Relaxed structures from a DFT study of H on N's site at the threading mixed (a+c) dislocation in GaN (P63mc)

They can include metastable forms and reference structures, such as a clean host or a free molecule. Learned potentials proposed many of the starting structures, and made any amorphous part.

The defect in the dipole's cell (Ga336HN335), relaxed in r2SCAN:
672
Lattice="19.2073 -19.3712 2.4399 18.9034 19.3712 -3.2153 0 0 10.3674" pbc="T T T"
N 21.721 9.211 -1.767
N 16.986 11.982 -1.82
N 23.352 11.991 -1.78
N 20.193 11.977 -1.732
N 15.635 14.831 -1.726
N 18.796 14.759 -1.615
N 21.955 14.759 -1.612
Ga 28.045 7.445 -1.514
Ga 13.702 10.137 -1.523
Ga 15.303 7.283 -1.366
Ga 26.457 10.16 -1.371
N 20.651 17.536 -1.399
N 17.482 17.57 -1.387
Ga 24.918 7.421 -1.206
Ga 16.915 10.109 -1.243
Ga 23.311 10.155 -1.172
Ga 24.952 12.914 -1.175
Ga 15.404 12.954 -1.246
Ga 26.62 4.713 -1.143
Ga 18.555 7.344 -1.13
Ga 21.764 7.384 -1.083
Ga 20.131 10.126 -1.13
Ga 18.609 12.893 -1.089
Ga 21.796 12.904 -1.068
Ga 23.509 4.646 -0.952
Ga 20.335 4.61 -0.918
Ga 17.25 15.694 -0.936
Ga 20.406 15.671 -0.903
Ga 28.584 2.082 -0.828
Ga 22.291 1.865 -0.655
Ga 25.444 1.918 -0.728
Ga 19.107 18.454 -0.675
Ga 35.331 0.963 -0.602
Ga 32.195 1.246 -0.612
Ga 19.134 1.822 -0.634
Ga 30.29 -0.523 -0.532
Ga 27.305 -0.786 -0.406
N 32.569 4.778 -0.374
N 7.083 4.645 -0.272
Ga 12.849 0.54 -0.124
Ga 34.166 3.775 -0.11
N 10.357 4.581 -0.103
N 8.864 7.402 -0.057
Ga 9.885 0.843 0.039
Ga 3.574 0.92 0.07
Ga 6.738 0.914 0.052
N 10.529 10.216 0.111
N 12.122 7.329 0.235
Ga 16.783 -3.801 0.308
Ga 5.447 3.698 0.274
Ga 8.657 3.667 0.34
N 29.554 4.796 0.256
N 13.721 4.41 0.413
N 27.982 7.469 0.426
N 13.739 10.166 0.45
Ga 7.21 6.473 0.459
Ga 11.929 3.577 0.566
N 15.335 7.279 0.607
N 26.411 10.183 0.574
N 12.202 -4.774 0.724
Ga 31.187 4.077 0.712
Ga 10.428 6.417 0.651
N 24.895 7.417 0.74
N 16.93 10.115 0.722
N 15.404 12.964 0.723
Ga 15.396 -6.59 0.828
Ga 31.326 -6.465 0.845
N 26.594 4.688 0.799
N 18.571 7.327 0.833
N 20.126 10.131 0.827
N 23.286 10.165 0.779
N 24.904 12.946 0.774
N 10.646 -7.439 0.883
H 32.092 -4.448 0.91
N 17.128 4.504 0.929
Ga 29.607 6.601 0.877
N 21.763 7.373 0.871
Ga 12.083 9.206 0.889
N 18.596 12.913 0.872
N 21.766 12.927 0.886
N 20.36 4.58 1.042
N 23.52 4.622 0.999
Ga 13.675 6.288 1.032
N 17.2 15.724 1.029
N 33.518 -1.673 1.061
N 28.643 2.004 1.124
Ga 28.023 9.271 1.058
Ga 13.749 12.009 1.145
N 20.36 15.705 1.053
N 7.558 -7.389 1.239
Ga 13.844 -4.065 1.183
N 25.483 1.877 1.23
Ga 15.294 9.159 1.219
Ga 12.278 -6.586 1.332
N 9.232 -4.667 1.271
N 32.242 1.319 1.328
N 16.006 1.639 1.35
N 19.161 1.78 1.325
N 22.322 1.833 1.302
Ga 26.506 6.529 1.305
Ga 24.887 9.246 1.343
N 19.065 18.493 1.279
Ga 33.364 -3.539 1.448
N 30.302 -0.537 1.391
N 35.365 1.025 1.358
Ga 28.195 3.83 1.388
Ga 16.959 6.394 1.415
Ga 18.525 9.191 1.425
Ga 16.967 11.967 1.398
Ga 10.696 -9.243 1.497
N 6.176 -4.609 1.507
N 27.345 -0.84 1.54
Ga 23.376 6.476 1.514
Ga 21.728 9.22 1.465
Ga 20.18 11.97 1.496
Ga 23.355 11.988 1.454
Ga 15.566 14.784 1.535
N 11.204 -1.985 1.565
N 21.065 -0.965 1.637
N 24.22 -0.923 1.584
Ga 15.602 3.511 1.588
Ga 20.196 6.446 1.551
Ga 18.759 14.739 1.618
Ga 21.932 14.744 1.62
N 8.066 -1.848 1.692
N 14.76 -1.363 1.701
N 17.893 -1.057 1.712
Ga 18.809 3.65 1.739
Ga 25.135 3.732 1.661
Ga 9.171 -6.506 1.782
N 4.91 -1.831 1.777
Ga 35.167 -0.85 1.795
N 12.831 0.572 1.805
Ga 21.997 3.695 1.755
N 34.143 3.858 1.825
Ga 17.46 17.538 1.839
Ga 20.624 17.514 1.83
Ga 10.836 -3.823 1.851
N 23.004 -3.713 1.907
N 26.193 -3.672 1.911
N 29.417 -3.543 1.853
Ga 32.112 -0.609 1.894
Ga 27.145 1.033 1.943
N 19.857 -3.752 2.001
N 3.603 0.944 2.025
N 6.764 0.942 2.006
N 9.9 0.886 1.99
Ga 23.961 0.949 2.009
Ga 30.349 1.438 1.993
N 23.072 -14.726 2.133
N 24.807 -6.464 2.134
Ga 7.779 -3.708 2.142
Ga 17.665 0.829 2.096
Ga 20.799 0.909 2.059
Ga 33.845 2.005 2.141
N 19.9 -14.726 2.202
N 23.266 -9.229 2.249
N 21.615 -6.492 2.168
N 16.762 -3.883 2.245
Ga 29.03 -1.703 2.216
Ga 14.652 0.578 2.248
N 5.474 3.722 2.232
N 21.629 -11.984 2.271
N 24.828 -11.968 2.253
N 26.486 -9.197 2.311
N 28.057 -6.407 2.276
Ga 4.654 -3.691 2.272
Ga 22.701 -1.841 2.346
Ga 25.862 -1.79 2.308
N 8.689 3.703 2.303
N 16.782 -14.664 2.393
N 18.474 -11.974 2.434
N 20.09 -9.252 2.352
N 18.468 -6.541 2.361
Ga 19.544 -1.886 2.421
Ga 12.88 -1.401 2.406
Ga 9.712 -1.001 2.391
N 7.235 6.492 2.419
Ga 16.386 -2.037 2.526
Ga 3.364 -0.922 2.512
Ga 6.532 -0.928 2.464
N 11.963 3.602 2.525
N 31.071 3.762 2.526
Ga 19.611 -18.454 2.552
N 16.936 -9.26 2.615
Ga 24.643 -4.583 2.616
Ga 27.93 -4.473 2.649
N 10.465 6.436 2.617
Ga 21.478 -15.685 2.738
Ga 21.475 -4.625 2.664
Ga 11.566 1.703 2.72
Ga 8.39 1.821 2.735
Ga 5.219 1.853 2.725
N 15.336 -11.94 2.753
Ga 23.231 -7.372 2.821
N 15.337 -6.562 2.766
N 31.373 -6.329 2.773
Ga 18.379 -4.687 2.845
Ga 2.053 1.847 2.753
N 29.546 6.538 2.815
Ga 18.336 -15.682 2.852
Ga 20.062 -12.923 2.946
Ga 23.223 -12.907 2.856
Ga 21.694 -10.156 2.932
Ga 24.872 -10.123 2.904
Ga 20.083 -7.414 2.937
Ga 26.436 -7.316 2.868
Ga 32.674 4.683 2.872
N 12.119 9.205 2.861
Ga 28.079 -10.107 3.039
N 13.787 -9.243 3.009
N 13.725 -3.777 3
Ga 7.102 4.618 2.95
N 13.735 6.303 3.01
N 27.973 9.241 2.999
Ga 18.55 -10.167 3.115
Ga 10.362 4.536 3.11
N 13.728 12.064 3.106
Ga 16.938 -12.892 3.182
N 12.205 -11.898 3.197
Ga 16.965 -7.444 3.228
Ga 29.654 -7.267 3.163
N 26.45 6.485 3.248
Ga 8.85 7.385 3.16
N 15.313 9.172 3.19
N 12.215 -6.528 3.272
Ga 15.314 -4.724 3.323
N 28.1 3.738 3.326
N 24.857 9.23 3.289
Ga 10.484 10.201 3.323
Ga 15.413 -10.147 3.446
N 10.639 -9.208 3.438
N 33.271 -3.524 3.371
N 16.98 6.38 3.38
Ga 12.08 7.303 3.444
N 18.533 9.192 3.385
N 21.718 9.212 3.418
N 16.971 11.991 3.363
N 23.348 11.993 3.404
Ga 31.635 -4.538 3.513
N 15.536 3.523 3.525
Ga 29.699 4.741 3.5
N 20.183 6.425 3.508
N 23.34 6.446 3.464
N 20.184 11.981 3.453
N 15.504 14.835 3.492
Ga 13.831 -12.807 3.595
N 25.069 3.679 3.607
Ga 13.758 4.42 3.65
N 18.753 14.765 3.577
N 21.94 14.76 3.574
Ga 13.84 -7.448 3.667
N 9.11 -6.463 3.725
N 18.765 3.621 3.697
N 21.945 3.654 3.708
Ga 28.044 7.445 3.669
Ga 13.683 10.159 3.671
N 10.738 -3.738 3.786
N 35.132 -0.82 3.75
N 32.104 -0.602 3.83
Ga 15.3 7.288 3.819
Ga 26.456 10.16 3.813
N 20.643 17.535 3.786
N 17.465 17.566 3.796
Ga 12.267 -10.111 3.867
N 27.083 0.973 3.901
N 30.291 1.329 3.932
Ga 16.907 10.113 3.94
Ga 15.362 12.937 3.94
Ga 12.352 -4.729 3.97
N 17.615 0.789 4.045
N 20.744 0.86 4.012
N 23.898 0.896 3.965
Ga 26.622 4.71 4.04
Ga 24.918 7.42 3.978
Ga 23.309 10.155 4.013
Ga 24.949 12.914 4.009
Ga 10.712 -7.419 4.128
N 7.71 -3.657 4.088
N 33.843 2.079 4.09
Ga 17.084 4.554 4.143
Ga 18.554 7.346 4.054
Ga 21.763 7.384 4.101
Ga 20.127 10.129 4.055
Ga 18.595 12.895 4.099
Ga 21.791 12.905 4.117
N 4.599 -3.651 4.223
N 28.974 -1.785 4.194
N 14.614 0.551 4.181
Ga 23.512 4.644 4.232
N 22.648 -1.893 4.3
N 25.813 -1.849 4.262
Ga 33.498 -1.729 4.312
N 12.824 -1.324 4.342
Ga 20.336 4.61 4.266
Ga 17.183 15.696 4.255
Ga 20.383 15.671 4.283
N 19.492 -1.94 4.375
N 6.473 -0.881 4.42
N 9.652 -0.948 4.351
Ga 28.594 2.076 4.358
N 19.64 -18.421 4.508
Ga 7.585 -7.389 4.481
Ga 9.262 -4.692 4.515
N 16.382 -2.115 4.476
N 3.313 -0.881 4.466
Ga 19.137 1.822 4.55
Ga 22.296 1.863 4.529
Ga 25.454 1.908 4.454
Ga 19.095 18.449 4.51
N 21.423 -4.668 4.615
N 24.612 -4.626 4.573
N 27.895 -4.556 4.635
Ga 30.31 -0.544 4.641
Ga 35.343 0.972 4.586
Ga 32.198 1.243 4.567
Ga 15.985 1.713 4.573
N 21.498 -15.662 4.691
Ga 6.169 -4.624 4.744
N 11.502 1.789 4.678
N 2.005 1.887 4.707
N 5.176 1.893 4.68
N 8.35 1.87 4.691
N 18.346 -15.647 4.801
N 23.234 -12.892 4.811
N 23.209 -7.391 4.776
N 26.439 -7.343 4.833
N 18.301 -4.745 4.789
Ga 11.152 -2.072 4.799
Ga 24.207 -0.891 4.814
Ga 27.352 -0.82 4.761
N 32.571 4.781 4.809
N 20.056 -12.906 4.895
N 21.679 -10.155 4.883
N 24.879 -10.122 4.862
N 20.037 -7.435 4.885
Ga 8.035 -1.882 4.919
Ga 14.732 -1.283 4.939
Ga 17.876 -0.997 4.934
Ga 21.047 -0.928 4.864
N 7.084 4.645 4.912
N 28.11 -10.107 5.004
Ga 4.882 -1.853 5.007
N 16.91 -12.868 5.123
N 18.515 -10.167 5.06
N 29.716 -7.285 5.124
Ga 22.991 -3.679 5.132
Ga 26.191 -3.636 5.114
Ga 12.85 0.54 5.059
Ga 34.167 3.776 5.074
N 10.358 4.582 5.081
N 8.863 7.402 5.128
N 16.896 -7.475 5.171
Ga 19.849 -3.712 5.233
Ga 9.886 0.844 5.222
Ga 6.739 0.914 5.236
Ga 18.099 -17.508 5.267
N 15.196 -4.816 5.26
Ga 29.432 -3.533 5.3
Ga 3.577 0.921 5.254
N 10.522 10.218 5.299
Ga 19.954 -14.758 5.437
Ga 23.108 -14.751 5.362
N 15.358 -10.164 5.387
Ga 21.615 -6.463 5.4
Ga 24.789 -6.43 5.363
N 31.326 -4.407 5.375
N 29.553 4.799 5.438
N 12.121 7.333 5.419
N 13.766 -12.845 5.535
Ga 21.659 -11.993 5.504
Ga 24.837 -11.975 5.479
Ga 23.271 -9.215 5.479
Ga 26.469 -9.185 5.531
Ga 28.011 -6.365 5.494
Ga 16.786 -3.801 5.492
Ga 5.448 3.698 5.458
Ga 8.658 3.668 5.524
Ga 16.857 -14.714 5.634
Ga 20.116 -9.242 5.588
N 13.764 -7.483 5.607
Ga 18.491 -6.512 5.602
N 13.723 4.412 5.598
Ga 7.211 6.473 5.642
N 27.982 7.471 5.609
N 13.724 10.191 5.641
Ga 18.525 -11.991 5.673
Ga 11.93 3.578 5.75
N 12.204 -10.14 5.806
Ga 10.429 6.419 5.833
N 15.331 7.287 5.791
N 26.41 10.184 5.757
Ga 16.984 -9.27 5.857
N 12.202 -4.774 5.908
Ga 31.188 4.085 5.894
N 24.893 7.418 5.924
N 16.925 10.122 5.904
N 15.385 12.964 5.904
Ga 15.402 -11.976 5.994
Ga 15.396 -6.59 6.011
Ga 31.27 -6.292 5.972
N 26.593 4.691 5.982
N 18.569 7.33 6.016
N 20.122 10.134 6.011
N 23.284 10.167 5.962
N 24.902 12.947 5.957
N 10.645 -7.439 6.067
N 17.126 4.507 6.113
Ga 29.607 6.603 6.061
N 21.762 7.375 6.054
Ga 12.081 9.213 6.069
N 18.584 12.915 6.057
N 21.761 12.928 6.07
N 20.359 4.581 6.225
N 23.518 4.624 6.182
Ga 13.675 6.293 6.215
Ga 28.022 9.272 6.242
N 17.143 15.723 6.206
N 20.34 15.704 6.236
Ga 13.844 -9.273 6.252
N 33.485 -1.694 6.268
N 28.642 2.01 6.308
Ga 13.687 12.081 6.281
Ga 12.274 -11.937 6.44
N 7.557 -7.389 6.423
Ga 13.844 -4.065 6.366
N 25.478 1.882 6.411
Ga 15.283 9.177 6.394
Ga 12.277 -6.586 6.516
N 9.23 -4.667 6.455
N 35.358 1.014 6.545
N 32.236 1.322 6.508
N 16.006 1.641 6.533
N 19.16 1.781 6.508
N 22.321 1.835 6.485
Ga 26.505 6.531 6.488
Ga 24.885 9.247 6.526
N 19.049 18.489 6.463
Ga 33.121 -3.567 6.578
N 30.287 -0.535 6.568
Ga 28.194 3.836 6.57
Ga 16.956 6.399 6.597
Ga 18.52 9.195 6.607
Ga 21.726 9.222 6.648
Ga 16.948 11.976 6.58
Ga 23.352 11.99 6.637
Ga 10.695 -9.243 6.681
N 6.171 -4.608 6.691
N 11.203 -1.985 6.749
N 27.33 -0.83 6.706
Ga 20.194 6.448 6.734
Ga 23.374 6.478 6.697
Ga 20.173 11.973 6.679
Ga 15.453 14.797 6.672
N 21.063 -0.964 6.82
N 24.215 -0.92 6.767
Ga 15.6 3.513 6.77
Ga 25.133 3.736 6.843
Ga 18.723 14.744 6.792
Ga 21.92 14.746 6.802
N 8.065 -1.849 6.876
N 14.76 -1.362 6.884
N 17.893 -1.056 6.895
Ga 18.808 3.652 6.922
Ga 21.995 3.697 6.938
Ga 9.17 -6.506 6.966
Ga 10.834 -3.823 7.035
N 4.906 -1.831 6.962
Ga 35.146 -0.865 6.986
N 12.831 0.572 6.989
N 34.143 3.857 7.008
Ga 17.435 17.532 7.019
Ga 20.614 17.513 7.012
N 22.999 -3.711 7.087
N 26.174 -3.671 7.072
Ga 32.094 -0.596 7.081
Ga 27.134 1.042 7.118
N 18.053 -17.461 7.221
N 19.856 -3.751 7.184
N 29.353 -3.51 7.2
N 3.601 0.943 7.209
N 6.763 0.942 7.19
N 9.9 0.886 7.174
Ga 20.797 0.91 7.241
Ga 23.957 0.952 7.193
Ga 30.346 1.455 7.178
N 23.073 -14.725 7.317
N 24.805 -6.463 7.321
Ga 7.776 -3.708 7.326
Ga 17.664 0.83 7.279
Ga 33.842 2.004 7.323
N 19.902 -14.725 7.386
N 24.828 -11.969 7.437
N 23.265 -9.229 7.433
N 21.614 -6.491 7.352
N 16.762 -3.883 7.428
Ga 28.986 -1.639 7.438
Ga 14.652 0.579 7.432
N 5.474 3.722 7.416
N 21.63 -11.984 7.455
N 20.09 -9.251 7.535
N 26.483 -9.199 7.492
N 18.468 -6.541 7.545
N 28.046 -6.406 7.46
Ga 4.646 -3.691 7.457
Ga 22.696 -1.84 7.529
Ga 25.852 -1.787 7.485
N 8.689 3.703 7.487
N 16.783 -14.663 7.577
N 18.474 -11.973 7.617
Ga 19.543 -1.885 7.604
Ga 12.88 -1.401 7.59
Ga 9.711 -1.001 7.575
Ga 6.529 -0.929 7.648
N 7.236 6.493 7.603
Ga 19.617 -18.451 7.737
Ga 16.385 -2.036 7.709
Ga 3.359 -0.923 7.696
N 11.963 3.602 7.709
N 31.069 3.763 7.705
N 16.936 -9.259 7.799
Ga 21.471 -4.625 7.847
Ga 24.629 -4.582 7.798
N 10.466 6.438 7.801
Ga 21.479 -15.684 7.921
N 15.337 -11.939 7.937
N 15.337 -6.561 7.95
N 31.328 -6.263 7.941
Ga 27.835 -4.487 7.861
Ga 11.566 1.703 7.904
Ga 2.05 1.846 7.937
Ga 8.389 1.821 7.918
Ga 5.218 1.852 7.909
Ga 18.339 -15.679 8.036
Ga 23.223 -12.907 8.04
Ga 23.229 -7.373 8.006
Ga 18.378 -4.686 8.028
N 29.547 6.538 7.999
N 12.122 9.207 8.045
Ga 20.062 -12.922 8.13
Ga 21.694 -10.156 8.116
Ga 24.871 -10.124 8.088
Ga 20.082 -7.413 8.121
Ga 26.434 -7.322 8.054
Ga 7.102 4.618 8.134
Ga 32.674 4.681 8.056
Ga 28.08 -10.105 8.219
N 13.787 -9.242 8.192
N 13.724 -3.777 8.183
N 13.735 6.303 8.194
N 27.973 9.241 8.182
Ga 18.55 -10.167 8.299
Ga 29.676 -7.253 8.316
Ga 10.361 4.536 8.293
Ga 8.85 7.385 8.344
N 13.766 12.06 8.27
Ga 16.938 -12.891 8.365
N 12.205 -11.897 8.381
Ga 16.965 -7.443 8.412
N 26.45 6.487 8.432
N 15.324 9.166 8.368
N 12.215 -6.527 8.456
Ga 15.313 -4.723 8.507
N 28.097 3.744 8.508
N 24.858 9.23 8.472
Ga 10.483 10.19 8.509
Ga 15.413 -10.146 8.629
N 10.639 -9.208 8.622
N 33.031 -3.593 8.554
N 16.982 6.378 8.563
N 23.34 6.447 8.648
Ga 12.081 7.3 8.628
N 18.538 9.189 8.568
Ga 31.08 -4.348 8.65
N 15.535 3.523 8.708
Ga 29.7 4.741 8.685
N 20.184 6.424 8.691
Ga 13.832 -12.805 8.779
N 25.065 3.685 8.789
Ga 13.757 4.419 8.832
Ga 13.839 -7.448 8.851
N 9.109 -6.463 8.909
N 35.099 -0.837 8.934
N 18.764 3.621 8.881
N 21.943 3.656 8.892
N 10.737 -3.738 8.97
N 32.078 -0.59 9.016
Ga 12.267 -10.11 9.051
N 23.89 0.901 9.148
N 27.064 0.993 9.079
N 30.286 1.348 9.118
Ga 12.351 -4.728 9.154
N 17.613 0.789 9.229
N 20.74 0.861 9.195
Ga 10.712 -7.419 9.311
N 7.708 -3.658 9.272
N 33.838 2.079 9.272
Ga 17.084 4.553 9.326
N 4.591 -3.651 9.407
N 25.788 -1.841 9.442
N 28.902 -1.69 9.379
N 14.613 0.551 9.365
N 22.636 -1.892 9.483
Ga 33.441 -1.763 9.465
N 12.823 -1.324 9.525
N 9.65 -0.948 9.534
N 19.486 -1.94 9.559
N 3.306 -0.882 9.65
N 6.47 -0.882 9.604
N 19.636 -18.425 9.692
Ga 7.583 -7.388 9.664
Ga 9.26 -4.692 9.698
N 16.38 -2.116 9.659
N 21.411 -4.67 9.798
N 24.58 -4.625 9.756
N 27.767 -4.56 9.816
Ga 15.983 1.714 9.756
N 21.497 -15.663 9.875
Ga 6.164 -4.623 9.927
N 11.501 1.789 9.862
N 2.001 1.885 9.89
N 5.173 1.892 9.864
N 8.349 1.87 9.875
N 18.344 -15.651 9.986
N 23.233 -12.892 9.995
N 24.879 -10.123 10.046
N 23.207 -7.393 9.96
N 26.442 -7.348 10.019
N 18.296 -4.746 9.973
Ga 11.151 -2.072 9.983
Ga 21.04 -0.926 10.048
Ga 24.19 -0.886 9.997
N 20.055 -12.907 10.079
N 21.679 -10.156 10.067
N 20.035 -7.436 10.069
Ga 8.033 -1.882 10.103
Ga 14.73 -1.283 10.122
Ga 17.872 -0.996 10.118
N 18.514 -10.168 10.243
N 28.112 -10.102 10.188
Ga 4.878 -1.853 10.19
N 16.91 -12.869 10.307
N 29.74 -7.258 10.314
Ga 22.973 -3.677 10.319
Ga 26.14 -3.625 10.32
Ga 29.363 -3.513 10.273
N 16.896 -7.476 10.354
N 15.194 -4.816 10.444
Ga 19.842 -3.712 10.418
Ga 18.094 -17.513 10.451
Ga 23.107 -14.752 10.546
Ga 24.787 -6.428 10.543
Ga 19.953 -14.76 10.621
N 15.357 -10.164 10.57
Ga 21.613 -6.464 10.584
N 13.766 -12.846 10.719
Ga 21.659 -11.994 10.688
Ga 24.837 -11.976 10.663
Ga 23.27 -9.217 10.663
Ga 26.467 -9.185 10.717
Ga 28 -6.343 10.678
Ga 16.856 -14.715 10.818
Ga 20.116 -9.242 10.772
N 13.764 -7.483 10.791
Ga 18.489 -6.513 10.785
Ga 18.525 -11.992 10.856
N 12.205 -10.14 10.99
Ga 16.983 -9.271 11.04
Ga 15.402 -11.976 11.178
Ga 13.845 -9.273 11.436
Ga 12.274 -11.937 11.624
N 18.045 -17.467 12.404
